Relaxed surfaces of GeLa2Pd6 (Fm-3m)

Miller indices refer to the conventional cell with roughly a = 8.7 Å. A slab's termination, or an adsorbate's site, needn't be the most stable one. Unless it was free, the lattice is the bulk crystal's, which may come from another functional.

A (111) slab (3 Ge, 6 La and 18 Pd atoms), relaxed in r2SCAN with the first 9 atoms held:
27
Lattice="6.2595 0 0 -3.1298 5.4209 0 0 0 28.689" pbc="T T F"
Pd 1.398 0.807 12.931
Pd 4.861 0.807 12.931
Pd 3.13 3.806 12.931
La 0 3.614 13.067
Ge 3.13 1.807 14.345
La 0 0 15.622
Pd -1.398 2.807 15.758
Pd 1.398 2.807 15.758
Pd 0 5.229 15.758
Pd 3.13 0.224 7.835
Pd 1.759 2.599 7.835
Pd 4.501 2.599 7.835
La 0 0 7.983
Ge 0 3.614 9.17
La 3.13 1.807 10.411
Pd 0 1.624 10.649
Pd -1.723 4.609 10.649
Pd 1.723 4.609 10.649
Pd 0 1.99 18.04
Pd -1.407 4.426 18.04
Pd 1.407 4.426 18.04
La 3.13 1.807 18.278
Ge 0 0 19.519
La 0 3.614 20.706
Pd 1.759 1.015 20.854
Pd 4.501 1.015 20.854
Pd 3.13 3.39 20.854

A (311) slab (4 Ge, 8 La and 24 Pd atoms), relaxed in r2SCAN with the first 18 atoms held:
36
Lattice="6.2595 0 0 -3.1298 10.3803 0 0 0 25.1237" pbc="T T F"
Pd -1.731 9.758 10.489
Pd 1.731 9.758 10.489
La 3.13 4.718 10.56
Pd 0 4.618 10.773
Ge 3.13 0.944 11.227
Pd 3.13 7.65 11.682
La 0 7.549 11.895
Pd 1.398 2.51 11.966
Pd 4.861 2.51 11.966
La 0 0 13.229
Pd -1.398 5.04 13.158
Pd 1.398 5.04 13.158
Pd 0 10.28 13.442
Ge 3.13 6.606 13.896
Pd 0 2.931 14.351
La 3.13 2.831 14.564
Pd -1.398 8.172 14.635
Pd 1.398 8.172 14.635
Pd 1.769 3.908 8.103
Pd 4.491 3.908 8.103
La 0 9.271 8.068
Pd 3.13 9.127 8.281
Ge 0 5.551 8.389
Pd 3.13 1.675 8.904
La 0 1.834 9.152
Pd -1.636 7.094 9.341
Pd 1.636 7.094 9.341
Pd 1.636 0.456 15.783
Pd 4.624 0.456 15.783
La 0 5.715 15.972
Pd 3.13 5.875 16.22
Ge 0 1.998 16.735
Pd 0 8.803 16.842
Pd 1.769 3.642 17.021
Pd 4.491 3.642 17.021
La 3.13 8.659 17.055

A (110) slab (4 Ge, 8 La and 24 Pd atoms), relaxed in r2SCAN with the first 14 atoms held:
36
Lattice="6.2595 0 0 0 8.8523 0 0 0 27.8262" pbc="T T F"
Ge 0 0 12.348
La 3.13 2.213 12.348
Pd 0 2.448 12.348
Pd 0 6.404 12.348
La 3.13 6.639 12.348
Pd 1.398 4.426 13.747
Pd 4.861 4.426 13.747
Pd 1.731 0 14.08
Pd 4.528 0 14.08
Pd 3.13 1.978 15.478
La 0 2.213 15.478
Ge 3.13 4.426 15.478
La 0 6.639 15.478
Pd 3.13 6.875 15.478
Pd 1.554 0 8.101
Pd 4.705 0 8.101
Ge 3.13 4.426 8.968
Pd 3.13 2.031 9.313
La 0 2.154 9.275
La 0 6.699 9.275
Pd 3.13 6.821 9.313
Pd 1.777 0 10.739
Pd 4.482 0 10.739
Pd 1.441 4.426 10.879
Pd 4.818 4.426 10.879
Pd 1.688 0 16.948
Pd 4.571 0 16.948
Pd 1.353 4.426 17.087
Pd 4.907 4.426 17.087
Pd 0 2.395 18.513
Pd 0 6.458 18.513
La 3.13 2.272 18.551
La 3.13 6.58 18.551
Ge 0 0 18.858
Pd 1.575 4.426 19.725
Pd 4.684 4.426 19.725

A (111) slab (6 Ge, 12 La and 36 Pd atoms), relaxed in r2SCAN with the first 20 atoms held:
54
Lattice="6.2595 0 0 0 10.8419 0 0 0 30.9727" pbc="T T F"
Ge 0 3.614 12.931
Ge 3.13 9.035 12.931
La 3.13 1.807 14.209
La 0 7.228 14.209
Pd 0 1.615 14.345
Pd 1.731 4.614 14.345
Pd 4.528 4.614 14.345
Pd 3.13 7.036 14.345
Pd 1.398 10.034 14.345
Pd 4.861 10.034 14.345
Pd 1.398 0.807 16.628
Pd 4.861 0.807 16.628
Pd 3.13 3.806 16.628
Pd 1.731 6.228 16.628
Pd 4.528 6.228 16.628
Pd 0 9.227 16.628
La 0 3.614 16.764
La 3.13 9.035 16.764
Ge 3.13 1.807 18.042
Ge 0 7.228 18.042
Ge 0 10.575 8.302
La 3.13 8.974 9.138
La 0 3.608 9.175
Pd 0 8.369 9.245
Pd 1.763 1.077 9.251
Pd 4.496 1.077 9.251
Pd 3.13 3.671 9.396
Pd 1.732 6.151 9.364
Pd 4.527 6.151 9.364
Pd 3.13 0.155 11.493
Pd 0 5.604 11.485
Pd 1.415 7.983 11.545
Pd 4.845 7.983 11.545
Pd 1.721 2.555 11.564
Pd 4.539 2.555 11.564
La 0 10.776 11.551
La 3.13 5.354 11.753
La 3.13 5.487 19.22
La 0 0.066 19.422
Pd 1.415 2.858 19.428
Pd 4.845 2.858 19.428
Pd 1.721 8.287 19.409
Pd 4.539 8.287 19.409
Pd 0 5.238 19.488
Pd 3.13 10.687 19.48
Pd 1.732 4.691 21.609
Pd 4.527 4.691 21.609
Pd 3.13 7.171 21.577
Pd 0 2.473 21.728
Pd 1.763 9.765 21.722
Pd 4.496 9.765 21.722
La 3.13 1.867 21.835
La 0 7.234 21.797
Ge 0 0.267 22.67

A (531) slab (7 Ge, 14 La and 42 Pd atoms), relaxed in r2SCAN with the first 25 atoms held:
63
Lattice="10.8419 0 0 -1.807 10.6902 0 0 0 26.4645" pbc="T T F"
Pd 4.614 10.138 11.322
La 5.421 4.582 11.362
Pd 0.192 4.517 11.481
Ge 3.614 7.941 11.736
Pd 8.843 0.676 11.991
La 3.614 0.611 12.11
Pd 2.614 5.745 12.15
Pd 8.035 6.037 12.309
Pd 6.421 1.904 12.659
Pd 1 2.196 12.818
La 0 7.33 12.858
Pd 5.613 7.265 12.978
Ge 0 0 13.232
Pd 3.422 3.425 13.487
La 9.035 3.36 13.606
Pd 8.035 8.494 13.646
Pd 2.614 8.786 13.805
Pd 1 4.653 14.156
Pd 6.421 4.945 14.315
La 5.421 10.079 14.354
Pd 0.192 10.014 14.474
Ge 5.421 2.749 14.729
Pd 8.843 6.174 14.983
Pd 4.421 0.552 15.142
La 3.614 6.109 15.103
Pd 0.783 9.097 8.111
Pd 4.523 5.123 8.485
La 3.565 10.079 8.471
Ge 3.857 2.838 8.735
Pd 9.031 10.143 8.727
Pd 2.694 0.781 9.307
La 1.976 6.032 9.277
Pd 8.17 0.542 9.378
Pd 6.936 5.985 9.39
Pd 4.646 7.568 9.568
Pd -0.706 7.572 9.812
La -0.121 1.952 9.892
Pd 5.718 1.805 9.971
Ge 9.194 5.354 10.109
Pd 1.714 8.81 10.537
La 7.302 8.617 10.552
Pd 8.074 3.196 10.706
Pd 2.557 3.278 10.798
Pd -0.695 10.001 11.175
Pd 9.73 0.69 15.289
Pd 6.478 7.412 15.666
Pd 0.961 7.494 15.759
Pd 7.321 1.88 15.928
La 1.733 2.073 15.913
Ge -0.159 5.336 16.355
Pd 3.317 8.885 16.493
La 9.156 8.738 16.572
Pd 9.741 3.118 16.653
Pd 4.389 3.122 16.897
Pd 2.099 4.706 17.075
Pd 0.865 10.148 17.087
La 7.059 4.658 17.188
Pd 6.341 9.909 17.158
Pd 0.003 0.547 17.738
Ge 5.178 7.852 17.73
La 5.47 0.611 17.993
Pd 4.512 5.567 17.979
Pd 8.252 1.593 18.354

A (211) slab (6 Ge, 12 La and 36 Pd atoms), relaxed in r2SCAN with the first 22 atoms held:
54
Lattice="6.2595 0 0 0 15.3327 0 0 0 26.674" pbc="T T F"
Pd 1.731 8.808 11.434
Pd 4.528 8.808 11.434
Pd 1.398 1.414 11.626
Pd 4.861 1.414 11.626
Pd 3.13 6.525 12.241
La 0 6.389 12.434
Ge 0 10.222 12.434
La 0 14.055 12.434
Pd 3.13 13.919 12.626
Pd 1.398 3.697 13.241
Pd 4.861 3.697 13.241
Pd 1.731 11.635 13.433
Pd 4.528 11.635 13.433
Pd 0 1.414 14.048
La 3.13 1.278 14.241
Ge 3.13 5.111 14.241
La 3.13 8.944 14.241
Pd 0 8.808 14.433
Pd 1.731 13.919 15.048
Pd 4.528 13.919 15.048
Pd 1.398 6.525 15.24
Pd 4.861 6.525 15.24
Pd 1.698 3.495 8.206
Pd 4.562 3.495 8.206
Pd 3.13 1.194 8.444
Ge 0 5.179 8.683
La 0 1.122 8.881
La 0 8.82 9.01
Pd 3.13 8.723 9.13
Pd 1.703 6.464 9.825
Pd 4.557 6.464 9.825
Pd 1.384 13.823 9.78
Pd 4.875 13.823 9.78
Pd 0 11.512 10.343
Ge 3.13 0.045 10.535
La 3.13 11.493 10.536
Pd 0 3.688 10.745
La 3.13 3.739 10.65
Pd 3.13 11.645 15.929
La 0 11.593 16.024
La 0 3.839 16.138
Ge 0 15.287 16.139
Pd 3.13 3.82 16.331
Pd 1.427 8.869 16.849
Pd 4.833 8.869 16.849
Pd 1.745 1.51 16.894
Pd 4.514 1.51 16.894
Pd 0 6.609 17.544
La 3.13 6.513 17.664
La 3.13 14.211 17.793
Ge 3.13 10.154 17.991
Pd 0 14.138 18.23
Pd 1.432 11.838 18.468
Pd 4.828 11.838 18.468

A (511) slab (7 Ge, 14 La and 42 Pd atoms), relaxed in r2SCAN with the first 23 atoms held:
63
Lattice="6.2595 0 0 -3.1298 16.2628 0 0 0 27.6107" pbc="T T F"
Pd 0 0.666 11.853
Pd -1.398 8.574 12.034
Pd 1.398 8.574 12.034
La 3.13 0.602 12.079
Ge 3.13 10.24 12.505
La 0 3.614 12.931
Pd -1.398 11.905 12.976
Pd 1.398 11.905 12.976
Pd 3.13 3.55 13.157
Pd 0 6.69 13.556
Pd -1.398 14.597 13.737
Pd 1.398 14.597 13.737
La 3.13 6.626 13.783
Ge 0 0 14.209
La 0 9.637 14.635
Pd 1.731 1.666 14.68
Pd 4.528 1.666 14.68
Pd 3.13 9.573 14.861
Pd 0 12.713 15.26
Pd 1.731 4.357 15.441
Pd 4.528 4.357 15.441
La 3.13 12.649 15.486
Ge 0 6.023 15.912
Pd 3.13 5.036 7.866
La 3.13 1.932 8.135
Pd 0 2.102 8.38
La 0 4.889 8.741
Pd -1.696 12.853 9.063
Pd 1.696 12.853 9.063
Ge 0 14.653 9.051
La 3.13 7.787 9.544
Pd 1.4 0.014 9.554
Pd 4.86 0.014 9.554
Pd 0 7.611 9.832
Pd 3.13 10.74 10.12
Ge 3.13 4.497 10.235
La 0 10.746 10.278
Pd 1.498 2.691 10.607
Pd 4.761 2.691 10.607
La 3.13 13.854 11.284
Pd 1.433 5.802 11.395
Pd 4.827 5.802 11.395
Pd 0 13.73 11.411
Pd 1.72 7.683 16.309
Pd 4.54 7.683 16.309
La 0 15.607 16.426
Pd 3.13 15.472 16.495
Pd 3.13 2.542 16.992
La 0 2.253 17.11
Pd -1.732 10.393 17.151
Pd 1.732 10.393 17.151
Ge 0 11.943 17.738
Pd -1.747 13.567 17.919
Pd 1.747 13.567 17.919
La 3.13 5.472 18.078
Pd 0 5.411 18.279
Pd 3.13 8.448 18.493
La 0 8.396 18.669
Pd -1.751 16.198 18.745
Pd 1.751 16.198 18.745
Ge 3.13 1.494 19.284
Pd 1.449 3.294 19.299
Pd 4.81 3.294 19.299
